Relaxed structures from a DFT study of these cases:
- an O vacancy with added 2 H near the interface of amorphous SiO2 on amorphous InGaZnO4 (model 2)
- an O vacancy near the interface of amorphous SiO2 on amorphous InGaZnO4 (model 2)

They can include metastable forms and reference structures, such as a clean host or a free molecule. Learned potentials proposed many of the starting structures, and made any amorphous part.

A periodic cell (Ga20H2In20O149Si35Zn20, charge +2), relaxed in r2SCAN:
246
Lattice="11 0 0 0 11 0 0 0 26.7144" pbc="T T T"
O 6.992 1.426 0.13
In 8.417 5.822 0.148
In 0.016 9.006 0.083
O 3.513 9.05 0.115
Zn 9.013 1.109 0.24
O 7.261 3.942 0.479
Zn 10.694 3.474 0.649
O 6.686 6.908 0.711
O 6.83 9.498 0.892
O 9.755 10.499 0.989
Zn 5.933 0.202 1.081
Ga 2.55 10.508 1.114
Zn 2.676 7.555 1.245
O 9.71 7.731 1.24
O 3.963 6.227 1.678
O 4.231 0.013 1.803
O 9.502 2.359 1.772
Zn 2.325 2.534 1.766
O 1.447 9.147 1.804
O 0.986 4.051 2.016
O 9.079 5.28 2.097
O 1.613 0.825 2.151
In 8.497 9.194 2.271
Zn 10.699 6.536 2.38
Zn 10.552 0.703 2.465
In 7.873 3.408 2.569
In 5.721 6.64 2.593
O 3.544 3.329 2.94
O 1.489 6.817 2.927
In 2.849 5.24 3.199
O 6.581 1.948 3.306
O 7.478 7.608 3.442
Ga 4.557 10.236 3.48
O 8.938 10.79 3.532
O 6.744 5.038 3.638
Ga 1.624 8.568 3.647
O 3.526 8.731 3.701
O 6.365 10.163 3.741
In 0.063 3.605 3.831
Ga 8.484 5.939 3.855
Zn 4.81 2.381 4.009
O 0.154 1.624 4.241
Zn 1.907 0.812 4.282
Ga 7.35 0.648 4.422
O 9.129 4.046 4.399
O 4.445 6.25 4.412
O 10.069 6.704 4.41
O 3.852 0.616 4.483
O 0.905 9.998 4.611
O 1.548 4.635 5.074
Zn 6.886 8.659 5.112
Zn 10.073 0.076 5.156
Ga 5.724 5.132 5.341
Ga 3.717 7.706 5.455
O 1.788 7.764 5.538
O 8.621 1.336 5.63
O 4.562 3.629 5.579
O 5.029 9.006 5.952
Ga 2.767 3.603 6.131
In 0.243 6.333 6.124
O 6.659 6.725 6.127
O 8.311 9.554 6.091
O 6.173 0.959 6.216
O 2.351 1.788 6.272
In 9.018 3.236 6.411
O 7.029 4.219 6.425
In 4.298 0.075 6.501
Ga 1.081 9.473 6.46
O 10.977 10.962 6.932
O 3.986 6.656 7.02
O 9.544 5.307 7.12
O 2.689 9.875 7.242
Zn 7.857 0.376 7.275
Zn 6.145 2.671 7.274
Ga 7.725 5.785 7.346
Ga 0.883 1.478 7.411
O 10.879 3.013 7.4
O 10.864 8.305 7.437
Zn 5.564 7.748 7.486
Ga 9.045 8.823 7.572
O 2.809 4.099 7.891
O 8.047 2.256 8.126
O 1.071 6.087 8.179
Ga 2.978 5.935 8.351
O 8.197 7.399 8.383
O 4.414 0.624 8.569
Zn 10.984 4.507 8.638
O 8.378 10.121 8.775
Zn 3.336 2.493 8.865
O 5.415 3.056 9.016
O 1.651 1.436 9.09
O 7.2 5.232 9.103
O 5.416 8.732 9.056
In 3.534 9.712 9.148
Ga 0.67 7.805 9.219
O 2.588 7.738 9.528
Ga 8.605 2.706 9.798
O 4.177 5.739 9.803
Ga 8.726 6.173 9.835
Ga 5.658 4.631 9.947
O 0.536 9.575 10.012
Zn 9.866 10.562 9.974
O 9.511 4.382 10.143
O 9.944 1.497 10.206
O 10.345 7.068 10.254
In 7.057 8.938 10.275
In 5.275 1.327 10.412
Ga 0.683 1.996 10.523
O 3.695 2.634 10.846
O 1.046 3.806 10.863
O 3.516 10.617 11.03
O 7.358 2.188 11.095
Ga 3.727 7.095 11.086
O 7.902 7.116 11.214
O 6.132 10.626 11.31
O 8.764 9.735 11.5
Ga 2.752 3.916 11.646
In 1.595 10.128 11.721
O 5.877 4.752 11.804
O 5.328 7.86 11.845
Zn 10.586 4.687 11.901
O 0.926 1.105 12.107
O 2.986 5.705 12.209
O 2.738 8.285 12.244
In 9.662 7.953 12.265
In 7.727 0.435 12.361
Zn 6.906 3.382 12.688
In 4.463 9.674 12.684
In 6.692 6.434 12.799
O 10.773 6.298 12.878
Zn 1.478 7.04 13.033
O 0.321 9.07 13.293
O 2.638 3.441 13.434
O 6.252 1.771 13.473
O 10.335 3.465 13.612
O 8.049 4.731 13.596
O 2.472 10.483 13.794
O 8.973 0.675 13.889
In 0.973 2.131 13.877
O 8.164 7.577 13.894
In 3.538 5.11 14.201
O 5.563 10.419 14.24
O 5.24 6.372 14.465
Si 1.153 9.878 14.459
Si 9.18 4.086 14.593
Si 5.649 0.95 14.744
O 0.197 0.086 15.003
O 2.211 6.531 15.018
O 4.202 1.567 15.175
Si 9.557 10.956 15.17
Si 8.19 8.102 15.42
O 9.065 9.445 15.412
O 8.339 3.021 15.488
O 1.674 2.506 15.723
O 9.893 5.006 15.773
Si 5.329 7.278 15.835
O 1.438 8.945 15.766
O 6.629 8.193 15.901
Si 2.481 7.769 15.994
O 4.013 8.233 16.008
O 6.619 1.125 16.055
Si 3.214 2.439 16.074
O 3.945 4.011 16.126
O 9.216 0.753 16.527
Si 8.008 1.819 16.509
O 8.86 7.198 16.587
O 5.193 6.2 17.037
Si 9.443 5.802 17.102
Si 4.733 4.707 17.414
O 3.241 1.966 17.611
H 1.2 6.747 17.554
O 2.066 7.261 17.608
O 6.011 3.872 17.841
O 8.014 2.365 18.037
O 8.399 5.009 18.041
O 10.709 6.185 18.144
O 0.778 0.773 18.369
Si 7.468 3.78 18.543
O 3.702 4.774 18.643
Si 2.108 1.698 18.712
O 1.493 3.102 19.265
Si 2.143 7.694 19.348
O 10.004 9.748 19.277
Si 10.856 0.136 19.549
O 2.499 9.249 19.469
Si 0.067 6.551 19.73
O 3.018 0.887 19.796
O 3.372 6.928 20.021
Si 3.823 5.379 20.141
O 7.359 3.83 20.153
O 9.823 1.162 20.278
O 9.983 7.467 20.525
Si 2.488 10.543 20.505
O 0.272 5.133 20.565
Si 9.402 9.003 20.632
Si 1.371 3.878 20.668
O 5.311 5.368 20.697
O 0.925 10.786 20.743
O 7.805 8.97 20.965
O 2.784 4.564 21.063
Si 6.478 4.465 21.35
Si 9.352 0.617 21.747
O 7.737 0.498 21.833
O 1.003 2.781 21.776
O 9.854 10.028 21.845
O 3.245 10.32 21.874
O 5.797 3.324 22.243
O 7.411 5.465 22.205
Si 7.272 9.96 22.195
O 5.688 9.774 22.283
H 10.146 5.205 22.398
O 9.984 1.556 22.893
Si 4.43 10.546 22.943
O 4.883 1.072 23.206
Si 0.448 2.194 23.172
O 9.732 5.085 23.278
O 8.821 7.428 23.339
Si 8.214 5.95 23.497
Si 5.277 2.59 23.576
O 7.877 9.743 23.692
O 1.343 1.165 24.035
O 3.911 3.271 24.169
O 0.443 3.468 24.152
O 0.999 5.997 24.253
O 3.895 9.918 24.32
Si 8.884 8.685 24.398
Si 10.88 4.887 24.552
O 6.437 2.767 24.706
O 3.261 7.348 24.771
O 10.335 9.134 24.841
O 7.698 5.532 24.904
Si 2.123 6.375 25.39
O 5.599 8.36 25.426
Si 4.012 8.681 25.352
Si 1.19 1.241 25.675
Si 3.466 3.478 25.712
O 8.145 8.146 25.757
O 2.781 4.937 25.873
O 10.22 4.892 26.007
O 10.766 1.833 26.168
O 2.359 2.348 26.242
Si 6.384 2.883 26.34
O 1.524 10.786 26.271
Si 6.733 8.273 26.546
O 4.775 3.151 26.642
O 1.333 7.128 26.57

A periodic cell (Ga20H2In20O149Si35Zn20, charge +2), relaxed in r2SCAN:
246
Lattice="11 0 0 0 11 0 0 0 26.7144" pbc="T T T"
O 6.979 1.448 0.107
In 8.408 5.84 0.145
In 0.007 9.027 0.083
O 3.503 9.069 0.114
Zn 9.005 1.128 0.231
O 7.253 3.96 0.472
Zn 10.683 3.496 0.645
O 6.68 6.928 0.713
O 6.814 9.518 0.893
O 9.744 10.518 0.985
Zn 5.924 0.229 1.071
Ga 2.543 10.525 1.111
Zn 2.669 7.568 1.241
O 9.703 7.748 1.24
O 3.957 6.241 1.675
O 4.228 0.028 1.804
O 9.495 2.372 1.765
Zn 2.32 2.548 1.758
O 1.442 9.163 1.803
O 0.98 4.062 2.011
O 1.609 0.84 2.149
O 9.076 5.292 2.092
In 8.485 9.207 2.269
Zn 10.692 6.553 2.381
Zn 10.545 0.716 2.461
In 7.865 3.418 2.565
In 5.715 6.651 2.594
O 3.542 3.338 2.932
O 1.485 6.829 2.923
In 2.845 5.248 3.195
O 6.577 1.95 3.301
O 7.476 7.615 3.443
Ga 4.558 10.243 3.476
O 8.938 10.796 3.533
O 6.741 5.044 3.633
Ga 1.626 8.578 3.645
O 3.528 8.736 3.699
O 6.365 10.166 3.745
In 0.06 3.613 3.826
Ga 8.482 5.945 3.854
Zn 4.803 2.383 4.003
O 0.151 1.631 4.239
Zn 1.907 0.82 4.282
Ga 7.349 0.653 4.422
O 9.125 4.05 4.394
O 4.442 6.251 4.409
O 10.068 6.707 4.412
O 3.853 0.617 4.488
O 0.909 10.004 4.615
O 1.548 4.636 5.074
Zn 6.888 8.662 5.116
Zn 10.076 0.08 5.155
Ga 5.722 5.13 5.337
Ga 3.717 7.706 5.454
O 1.789 7.767 5.537
O 8.622 1.337 5.629
O 4.559 3.63 5.574
O 5.029 9.003 5.954
Ga 2.766 3.6 6.131
In 0.247 6.332 6.125
O 6.657 6.722 6.123
O 8.314 9.555 6.098
O 6.176 0.953 6.22
O 2.35 1.785 6.271
In 9.023 3.234 6.409
O 7.031 4.214 6.418
In 4.302 0.066 6.508
Ga 1.086 9.473 6.464
O 10.977 10.959 6.933
O 3.986 6.651 7.018
O 9.549 5.302 7.115
Zn 7.865 0.369 7.277
Zn 6.155 2.666 7.272
Ga 7.729 5.782 7.336
O 2.691 9.872 7.254
Ga 0.885 1.472 7.415
O 10.882 3.007 7.403
O 10.875 8.305 7.449
Zn 5.563 7.743 7.489
Ga 9.054 8.82 7.576
O 2.814 4.088 7.894
O 8.056 2.247 8.127
O 1.078 6.08 8.178
Ga 2.983 5.925 8.35
O 8.207 7.391 8.372
O 4.42 0.611 8.582
Zn 10.992 4.498 8.641
O 8.389 10.113 8.785
Zn 3.345 2.479 8.865
O 5.421 3.043 9.011
O 1.66 1.418 9.09
O 7.206 5.225 9.09
O 5.421 8.735 9.054
Ga 0.68 7.797 9.228
In 3.532 9.709 9.166
O 2.594 7.728 9.537
Ga 8.621 2.687 9.799
O 4.185 5.732 9.796
Ga 8.734 6.161 9.82
Ga 5.666 4.622 9.932
Zn 9.875 10.544 9.992
O 9.517 4.368 10.14
O 0.541 9.552 10.059
O 9.958 1.479 10.215
O 10.354 7.048 10.249
In 7.062 8.934 10.277
In 5.295 1.317 10.417
Ga 0.7 1.958 10.535
O 3.703 2.61 10.847
O 1.049 3.77 10.873
O 7.371 2.166 11.095
Ga 3.728 7.074 11.091
O 3.511 10.588 11.059
O 7.912 7.112 11.193
O 6.144 10.615 11.321
O 8.777 9.722 11.517
Ga 2.754 3.884 11.65
O 5.888 4.732 11.784
O 5.334 7.843 11.839
In 1.6 10.088 11.781
Zn 10.589 4.663 11.899
O 0.942 1.073 12.126
O 2.985 5.676 12.202
In 9.68 7.934 12.257
O 2.747 8.248 12.27
In 7.74 0.42 12.381
Zn 6.917 3.369 12.677
In 4.473 9.642 12.7
In 6.717 6.412 12.769
O 10.783 6.274 12.87
Zn 1.479 7.018 13.071
O 2.644 3.411 13.44
O 0.339 9.009 13.371
O 6.258 1.765 13.477
O 10.34 3.46 13.625
O 8.063 4.726 13.563
O 9.04 0.703 13.869
In 0.962 2.116 13.885
O 8.19 7.569 13.865
O 2.483 10.421 13.855
In 3.548 5.088 14.183
O 5.579 10.413 14.236
O 5.276 6.312 14.416
Si 1.168 9.823 14.539
Si 9.172 4.085 14.589
Si 5.649 0.941 14.743
O 0.214 0.044 15.057
O 2.227 6.471 15.074
O 4.203 1.555 15.183
Si 9.57 10.973 15.172
Si 8.206 8.108 15.385
O 9.025 9.482 15.385
O 8.296 3.022 15.457
O 1.67 2.48 15.731
O 9.855 4.996 15.784
Si 5.358 7.253 15.757
O 6.643 8.179 15.847
O 4.047 8.21 15.867
O 1.458 8.893 15.866
Si 2.522 7.722 16.027
O 6.613 1.113 16.057
Si 3.21 2.424 16.077
O 3.939 4.002 16.131
O 9.217 0.786 16.52
Si 7.993 1.833 16.498
O 8.889 7.23 16.555
O 5.244 6.173 16.969
Si 9.383 5.809 17.099
Si 4.712 4.723 17.403
O 3.237 1.986 17.626
O 2.421 7.229 17.697
H 2.805 6.307 17.844
O 8.206 5.049 17.918
O 7.961 2.4 18.018
O 5.861 3.833 18.018
O 10.55 6.117 18.218
O 0.765 0.781 18.372
Si 7.402 3.8 18.548
O 3.591 5.038 18.553
Si 2.087 1.716 18.712
O 1.466 3.128 19.239
O 9.996 9.761 19.289
Si 2.103 7.743 19.382
O 2.481 9.292 19.491
Si 10.837 0.153 19.555
Si 0.034 6.574 19.696
O 2.994 0.927 19.814
O 7.4 3.877 20.164
Si 3.791 5.434 20.155
O 3.248 6.953 20.198
O 9.797 1.182 20.27
Si 2.465 10.585 20.527
O 0.339 5.19 20.58
O 5.311 5.38 20.602
O 9.988 7.489 20.558
Si 9.394 9.017 20.647
Si 1.371 3.89 20.654
O 0.901 10.826 20.76
O 2.841 4.478 21.022
O 7.794 8.988 20.974
Si 6.472 4.507 21.33
Si 9.331 0.642 21.743
O 7.716 0.523 21.83
O 0.986 2.798 21.76
O 9.835 10.056 21.854
O 3.224 10.361 21.894
O 5.773 3.377 22.224
O 7.362 5.529 22.204
Si 7.257 9.984 22.196
O 5.671 9.801 22.278
H 10.14 5.277 22.395
O 9.965 1.584 22.886
Si 4.423 10.582 22.948
O 4.882 1.11 23.193
Si 0.43 2.219 23.16
O 9.711 5.123 23.262
O 8.805 7.464 23.34
Si 8.192 5.989 23.492
Si 5.266 2.631 23.56
O 7.855 9.775 23.698
O 1.328 1.194 24.026
O 0.422 3.499 24.133
O 3.899 3.305 24.155
O 0.98 6.025 24.246
O 3.903 9.958 24.332
Si 8.868 8.72 24.401
Si 10.86 4.915 24.54
O 6.428 2.807 24.688
O 3.24 7.384 24.757
O 10.319 9.168 24.843
O 7.685 5.561 24.899
Si 4.003 8.706 25.349
Si 2.108 6.404 25.379
O 5.585 8.369 25.427
Si 1.181 1.266 25.667
Si 3.455 3.508 25.7
O 8.133 8.173 25.759
O 2.772 4.967 25.86
O 10.206 4.913 25.998
O 10.757 1.857 26.16
O 2.349 2.377 26.23
Si 6.375 2.909 26.325
O 1.518 10.813 26.267
Si 6.72 8.292 26.547
O 4.766 3.177 26.627
O 1.322 7.152 26.565

A periodic cell (Ga20H2In20O149Si35Zn20, charge +4), relaxed in HSE06:
246
Lattice="11 0 0 0 11 0 0 0 26.7144" pbc="T T T"
O 4.773 3.069 0.007
O 3.428 8.927 0.03
O 6.965 1.363 0.085
In 0.014 8.945 0.059
Zn 9.009 1.069 0.233
In 8.471 5.7 0.169
O 7.262 3.888 0.529
Zn 10.703 3.403 0.671
O 6.782 6.839 0.72
O 6.761 9.392 0.843
Zn 5.868 0.09 0.932
O 9.73 10.422 0.93
Ga 2.528 10.431 1.109
Zn 2.621 7.449 1.183
O 9.691 7.668 1.171
O 3.998 6.238 1.729
O 9.472 2.288 1.758
O 1.428 9.073 1.784
O 4.219 10.899 1.763
Zn 2.298 2.494 1.855
O 0.96 3.994 2.05
O 9.111 5.237 2.12
O 1.611 0.755 2.151
In 8.483 9.152 2.208
Zn 10.717 6.521 2.361
Zn 10.553 0.671 2.454
In 7.922 3.391 2.616
In 5.767 6.627 2.596
O 1.511 6.787 2.928
O 3.496 3.313 3.042
In 2.899 5.252 3.242
O 6.608 1.979 3.348
O 7.502 7.61 3.431
Ga 4.565 10.233 3.482
O 8.961 10.744 3.486
Ga 1.647 8.545 3.648
O 6.786 5.055 3.67
O 3.529 8.739 3.738
O 6.372 10.165 3.746
In 0.113 3.602 3.896
Ga 8.52 5.941 3.857
Zn 4.837 2.386 4.055
O 0.168 1.615 4.235
Ga 7.41 0.627 4.343
Zn 1.914 0.78 4.286
O 9.172 4.043 4.421
O 10.099 6.699 4.409
O 3.867 0.61 4.487
O 4.475 6.264 4.452
O 0.917 9.975 4.617
O 1.57 4.659 5.109
Zn 6.907 8.671 5.114
Zn 10.081 0.075 5.154
Ga 5.768 5.164 5.362
Ga 3.738 7.723 5.479
O 8.607 1.334 5.602
O 4.611 3.661 5.619
O 1.806 7.77 5.558
O 5.041 9.031 5.972
Ga 2.807 3.617 6.126
In 0.272 6.368 6.127
O 8.346 9.567 6.077
O 6.669 6.768 6.169
O 6.144 1.002 6.291
O 2.364 1.818 6.271
In 9 3.245 6.405
In 4.306 0.094 6.518
O 7.064 4.273 6.467
Ga 1.118 9.505 6.469
O 0.016 -0.001 6.929
O 9.564 5.382 7.142
O 3.979 6.722 7.092
Zn 7.828 0.414 7.242
Zn 6.132 2.727 7.296
O 2.714 9.905 7.28
Ga 0.887 1.539 7.396
O 10.86 3.063 7.38
Ga 7.744 5.843 7.373
Zn 5.556 7.811 7.517
O 10.907 8.358 7.479
Ga 9.094 8.869 7.555
O 2.834 4.112 7.885
O 8.052 2.311 8.13
O 1.104 6.154 8.235
Ga 2.983 5.913 8.366
O 8.222 7.487 8.423
O 4.395 0.682 8.618
Zn 10.93 4.591 8.593
O 8.433 10.193 8.739
Zn 3.33 2.532 8.903
O 1.626 1.529 9.09
O 5.445 3.113 9.073
O 7.157 5.363 9.135
O 5.431 8.805 9.098
In 3.545 9.787 9.19
Ga 0.687 7.871 9.262
O 2.592 7.865 9.666
Ga 8.61 2.778 9.789
O 4.066 5.727 9.906
Ga 8.708 6.25 9.869
Zn 9.938 10.674 9.91
Ga 5.63 4.711 9.963
O 0.546 9.625 10.102
O 9.953 1.594 10.198
O 9.488 4.466 10.164
In 7.153 9.063 10.16
O 10.34 7.137 10.285
In 5.271 1.395 10.43
Ga 0.678 2.126 10.514
O 3.706 2.725 10.901
O 1.064 3.917 10.898
O 7.403 2.226 11.122
Ga 3.632 7.191 11.145
O 3.516 10.704 11.088
O 7.897 7.239 11.255
O 6.163 10.677 11.299
O 8.805 9.846 11.45
Ga 2.776 4.061 11.646
O 5.917 4.827 11.822
In 1.594 10.265 11.793
Zn 10.628 4.782 11.942
O 5.248 7.861 11.889
O 0.882 1.216 12.075
In 9.683 8.061 12.201
In 7.782 0.487 12.329
O 2.905 5.859 12.289
O 2.71 8.489 12.441
In 4.574 9.721 12.601
Zn 6.913 3.437 12.677
In 6.655 6.519 12.774
O 10.747 6.416 12.925
Zn 1.434 7.202 13.154
O 0.198 9.223 13.34
O 6.374 1.784 13.483
O 2.655 3.603 13.452
O 10.408 3.372 13.645
O 8.083 4.652 13.725
In 1.221 2.12 13.889
O 8.141 7.638 13.978
O 2.064 10.973 14.002
O 8.359 10.89 14.181
In 3.449 5.278 14.269
O 5.324 10.543 14.281
O 5.253 6.422 14.507
Si 0.884 10.068 14.543
Si 9.221 3.91 14.601
Si 5.578 1.062 14.694
O 4.195 1.868 14.987
O 2.159 6.649 15.194
O 10.805 0.067 15.252
Si 9.237 10.817 15.448
O 8.479 2.755 15.492
Si 8.041 7.912 15.525
O 3.948 8.509 15.646
O 1.752 2.6 15.814
Si 5.178 7.469 15.757
O 1.298 9.049 15.768
O 9.896 4.774 15.877
Si 2.474 7.975 16.043
O 6.548 8.267 15.984
O 9.084 9.175 16.001
O 6.374 1.285 16.122
Si 3.308 2.609 16.076
O 3.962 4.196 16.201
Si 7.8 1.818 16.605
O 8.569 6.856 16.64
O 8.795 0.555 16.803
H 9.492 9.098 16.906
Si 9.528 5.68 17.096
O 4.805 6.562 17.057
H 0.391 9.118 17.162
Si 4.676 5.011 17.444
O 3.55 2.031 17.576
O 6.19 4.511 17.689
O 2.42 7.901 17.686
O 10.806 9.309 17.938
O 1.347 0.475 18.044
O 7.755 2.519 18.082
O 10.667 6.124 18.187
O 8.71 4.938 18.514
Si 2.375 1.628 18.575
Si 7.311 3.926 18.664
O 3.779 4.887 18.761
Si 0.515 10.403 18.89
O 1.529 2.874 19.126
Si 2.857 8.275 19.156
O 4.07 9.31 19.515
Si 9.994 5.557 19.57
O 3.164 0.905 19.805
O 1.757 9.539 19.76
O 10.552 0.079 19.952
O 2.912 7.007 20.102
O 6.956 4.031 20.202
Si 3.499 5.492 20.238
O 10.782 4.401 20.306
Si 3.208 10.425 20.346
Si 1.19 3.572 20.539
O 9.457 6.69 20.568
O 2.343 4.627 20.927
O 4.884 5.489 21.047
O 8.197 0.005 21.25
O 7.56 8.5 21.21
Si 9.805 10.776 21.367
Si 6.146 4.588 21.512
Si 9.018 7.907 21.539
O 10.061 9.143 21.565
O 1.106 2.447 21.664
O 3.245 10.458 21.916
Si 7.291 9.902 22.04
O 5.729 10.117 22.152
O 5.638 3.296 22.301
O 7.169 5.528 22.322
O 10.403 0.718 22.506
Si 0.45 1.853 23.028
Si 4.442 10.599 23.027
O 8.815 7.431 23.159
O 9.578 5.088 23.31
O 4.81 1.088 23.48
Si 8.183 5.817 23.545
O 7.991 9.813 23.511
Si 5.2 2.637 23.707
O 10.846 3.088 23.827
O 1.452 1.158 24.077
O 3.97 9.695 24.233
O 3.86 3.34 24.277
O 1.005 5.493 24.278
Si 10.665 4.578 24.405
Si 8.876 8.758 24.37
O 3.108 7.187 24.707
O 6.419 2.86 24.752
O 10.354 9.058 24.768
O 7.603 5.76 24.976
Si 3.936 8.467 25.303
Si 2.007 6.174 25.378
O 5.507 8.093 25.436
O 8.053 8.258 25.627
Si 1.215 1.201 25.704
Si 3.453 3.454 25.84
O 10.125 4.633 25.936
O 2.796 4.9 26.073
O 10.789 1.762 26.176
O 2.353 2.306 26.305
O 1.53 10.728 26.261
Si 6.377 2.847 26.396
O 1.222 7.018 26.504
Si 6.688 8.155 26.507

A periodic cell (Ga20H2In20O149Si35Zn20, charge +2), relaxed in HSE06:
246
Lattice="11 0 0 0 11 0 0 0 26.7144" pbc="T T T"
O 6.955 1.374 0.098
In 8.35 5.71 0.1
In 0.02 9.021 0.094
O 3.526 9.067 0.085
Zn 8.998 1.105 0.211
O 7.239 3.878 0.466
Zn 10.677 3.473 0.65
O 6.697 6.86 0.701
O 6.852 9.44 0.889
Zn 5.897 0.104 0.984
O 9.76 10.518 0.978
Ga 2.55 10.529 1.11
Zn 2.698 7.573 1.229
O 9.765 7.797 1.299
O 9.463 2.353 1.732
O 3.993 6.264 1.705
Zn 2.309 2.576 1.77
O 1.476 9.16 1.797
O 4.236 10.997 1.801
O 0.946 4.062 2.024
O 1.628 0.85 2.142
O 9.054 5.29 2.052
In 8.528 9.207 2.273
Zn 10.548 0.736 2.445
Zn 10.726 6.529 2.357
In 7.886 3.407 2.584
In 5.75 6.654 2.602
O 1.517 6.833 2.927
O 3.518 3.365 2.96
In 2.885 5.285 3.222
O 6.592 1.996 3.359
O 7.489 7.622 3.439
Ga 4.561 10.263 3.491
O 8.937 10.801 3.527
O 6.762 5.059 3.641
Ga 1.645 8.584 3.642
O 3.536 8.759 3.726
Ga 8.501 5.95 3.818
O 6.362 10.184 3.761
In 0.098 3.633 3.867
Zn 4.802 2.411 4.016
O 0.156 1.648 4.214
Zn 1.908 0.823 4.281
Ga 7.357 0.661 4.417
O 9.146 4.045 4.37
O 4.465 6.279 4.423
O 10.093 6.673 4.387
O 3.859 0.634 4.502
O 0.919 10.008 4.607
Zn 10.084 0.103 5.146
O 1.56 4.666 5.085
Zn 6.893 8.677 5.117
Ga 5.744 5.152 5.341
Ga 3.724 7.73 5.466
O 1.792 7.787 5.538
O 8.619 1.342 5.63
O 4.567 3.673 5.578
O 5.038 9.021 5.971
Ga 2.781 3.636 6.141
In 0.254 6.366 6.114
O 6.654 6.728 6.144
O 8.318 9.561 6.102
O 6.173 0.971 6.249
O 2.344 1.833 6.264
In 9.006 3.243 6.386
O 7.045 4.228 6.426
In 4.317 0.079 6.516
Ga 1.097 9.499 6.46
O 0.004 10.99 6.915
O 3.966 6.694 7.036
O 9.549 5.325 7.083
Zn 7.863 0.383 7.276
Zn 6.166 2.687 7.295
Ga 7.736 5.795 7.345
O 2.704 9.893 7.253
Ga 0.884 1.514 7.402
O 10.86 3.032 7.364
O 10.877 8.335 7.44
Zn 5.558 7.755 7.499
Ga 9.054 8.832 7.577
O 2.824 4.129 7.897
O 8.062 2.272 8.13
O 1.06 6.107 8.17
Ga 2.967 5.962 8.364
O 8.216 7.401 8.37
O 4.407 0.633 8.585
Zn 10.924 4.545 8.579
O 8.385 10.121 8.782
Zn 3.329 2.523 8.885
O 5.423 3.073 9.033
O 1.633 1.491 9.085
O 7.191 5.264 9.099
O 5.425 8.747 9.07
Ga 0.661 7.823 9.226
In 3.546 9.714 9.155
O 2.575 7.747 9.538
Ga 8.612 2.712 9.804
O 4.171 5.759 9.814
Ga 8.71 6.2 9.841
Ga 5.656 4.657 9.948
O 0.526 9.584 10.034
Zn 9.858 10.574 9.996
O 9.505 4.4 10.128
O 9.948 1.51 10.218
O 10.325 7.096 10.252
In 7.059 8.973 10.277
In 5.28 1.347 10.405
Ga 0.682 2.001 10.542
O 3.712 2.648 10.863
O 1.048 3.789 10.933
O 3.495 10.592 11.035
O 7.367 2.189 11.103
Ga 3.707 7.092 11.109
O 7.879 7.146 11.214
O 6.12 10.649 11.301
O 8.741 9.746 11.512
Ga 2.754 3.904 11.684
In 1.585 10.121 11.735
O 5.903 4.772 11.799
Zn 10.578 4.689 11.909
O 5.299 7.863 11.874
O 0.93 1.101 12.12
O 2.989 5.694 12.233
In 9.639 7.963 12.268
O 2.717 8.28 12.254
In 7.701 0.441 12.371
Zn 6.904 3.39 12.694
In 4.442 9.672 12.681
In 6.674 6.451 12.801
O 10.749 6.315 12.86
Zn 1.456 7.044 13.055
O 0.304 9.064 13.299
O 6.245 1.775 13.479
O 2.65 3.442 13.471
O 10.331 3.45 13.625
O 8.046 4.714 13.629
O 2.446 10.475 13.799
O 8.916 0.612 13.921
In 0.976 2.137 13.879
O 8.141 7.572 13.899
In 3.522 5.12 14.227
O 5.533 10.428 14.225
O 5.231 6.359 14.483
Si 1.129 9.874 14.463
Si 9.177 4.062 14.609
Si 5.637 0.949 14.741
O 0.165 0.07 15.007
O 2.199 6.538 15.025
O 4.2 1.573 15.178
Si 9.534 10.915 15.192
Si 8.174 8.073 15.432
O 9.073 9.397 15.444
O 8.358 2.986 15.506
O 1.669 2.478 15.726
O 9.899 4.978 15.785
Si 5.313 7.271 15.845
O 1.428 8.945 15.768
O 6.616 8.18 15.912
Si 2.471 7.774 15.998
O 4.002 8.231 16.009
O 6.605 1.109 16.051
Si 3.206 2.432 16.077
O 3.921 4.01 16.141
O 9.187 0.705 16.548
Si 7.996 1.786 16.515
O 8.822 7.145 16.589
O 5.156 6.202 17.049
Si 9.445 5.772 17.108
Si 4.731 4.698 17.416
O 3.24 1.952 17.611
H 1.182 6.759 17.553
O 2.052 7.26 17.605
O 6.034 3.882 17.788
O 7.99 2.331 18.042
O 8.432 4.965 18.063
O 10.71 6.186 18.135
O 0.785 0.766 18.376
Si 7.464 3.756 18.531
Si 2.117 1.683 18.716
O 3.735 4.739 18.669
O 1.51 3.087 19.274
Si 2.143 7.68 19.338
O 10.016 9.742 19.274
O 2.496 9.232 19.46
Si 10.867 0.125 19.553
Si 0.071 6.541 19.72
O 3.028 0.864 19.789
O 3.373 6.916 20.003
O 7.316 3.808 20.133
Si 3.827 5.374 20.153
O 9.835 1.148 20.279
O 0.275 5.124 20.549
O 10 7.464 20.516
Si 2.497 10.522 20.494
Si 9.417 8.996 20.622
Si 1.374 3.874 20.665
O 5.303 5.38 20.733
O 0.938 10.772 20.741
O 7.824 8.959 20.955
O 2.777 4.57 21.069
Si 6.474 4.457 21.343
Si 9.366 0.602 21.744
O 7.756 0.479 21.839
O 0.999 2.787 21.776
O 9.866 10.016 21.838
O 3.263 10.285 21.854
O 5.803 3.32 22.243
O 7.441 5.447 22.165
Si 7.296 9.94 22.189
O 5.712 9.766 22.263
H 10.156 5.191 22.387
O 9.992 1.546 22.887
Si 4.449 10.528 22.916
O 4.875 1.061 23.167
Si 0.448 2.194 23.169
O 9.743 5.077 23.264
O 8.83 7.402 23.335
Si 8.22 5.928 23.468
Si 5.269 2.571 23.558
O 7.891 9.71 23.687
O 1.342 1.17 24.031
O 3.907 3.252 24.15
O 0.439 3.467 24.148
O 1.003 5.99 24.254
O 3.938 9.902 24.298
Si 8.894 8.652 24.399
Si 10.881 4.885 24.544
O 6.42 2.727 24.694
O 3.267 7.348 24.751
O 7.672 5.491 24.854
O 10.333 9.107 24.856
Si 4.029 8.67 25.335
Si 2.135 6.376 25.377
O 5.609 8.329 25.434
Si 1.187 1.254 25.669
Si 3.463 3.474 25.688
O 8.157 8.09 25.748
O 2.808 4.942 25.849
O 10.201 4.892 25.987
O 10.764 1.839 26.154
O 2.346 2.368 26.228
Si 6.358 2.83 26.324
O 1.528 10.805 26.269
Si 6.752 8.222 26.54
O 4.76 3.127 26.622
O 1.358 7.127 26.562
